Relaxed crystal structures

Sc3Ga4O10 (R-3m), relaxed in r2SCAN:
{"group": "R-3m", "cell": {"a": 3.27, "c": 63.605}, "sites": [["Sc", "3a", 0, 0, 0], ["Sc", "6c", 0, 0, 0.093], ["Ga", "6c", 0, 0, 0.38], ["Ga", "6c", 0, 0, 0.1931], ["O", "6c", 0, 0, 0.3491], ["O", "6c", 0, 0, 0.0476], ["O", "6c", 0, 0, 0.4117], ["O", "6c", 0, 0, 0.2233], ["O", "6c", 0, 0, 0.1461]]}

Sc2Ga5O10 (R-3m), relaxed in PBEsol:
{"group": "R-3m", "cell": {"a": 3.231, "c": 63.773}, "sites": [["Ga", "3a", 0, 0, 0], ["Sc", "6c", 0, 0, 0.0925], ["Ga", "6c", 0, 0, 0.3792], ["Ga", "6c", 0, 0, 0.1936], ["O", "6c", 0, 0, 0.3483], ["O", "6c", 0, 0, 0.0481], ["O", "6c", 0, 0, 0.4115], ["O", "6c", 0, 0, 0.2235], ["O", "6c", 0, 0, 0.1466]]}

Sc3O4 (Pm-3m), relaxed in PBEsol:
{"group": "Pm-3m", "cell": {"a": 4.29}, "sites": [["Sc", "3c", 0, 0.5, 0.5], ["O", "1b", 0.5, 0.5, 0.5], ["O", "3d", 0.5, 0, 0]]}

Sc7O8 (Fm-3m), relaxed in PBEsol:
{"group": "Fm-3m", "cell": {"a": 8.759}, "sites": [["Sc", "4a", 0, 0, 0], ["Sc", "24d", 0, 0.25, 0.25], ["O", "8c", 0.25, 0.25, 0.25], ["O", "24e", 0.242, 0, 0]]}

Sc3O4 (Cmmm), relaxed in PBEsol:
{"group": "Cmmm", "cell": {"a": 8.533, "b": 6.242, "c": 3.12}, "sites": [["Sc", "2b", 0.5, 0, 0], ["Sc", "4f", 0.25, 0.25, 0.5], ["O", "4g", 0.255, 0, 0], ["O", "4j", 0, 0.279, 0.5]]}
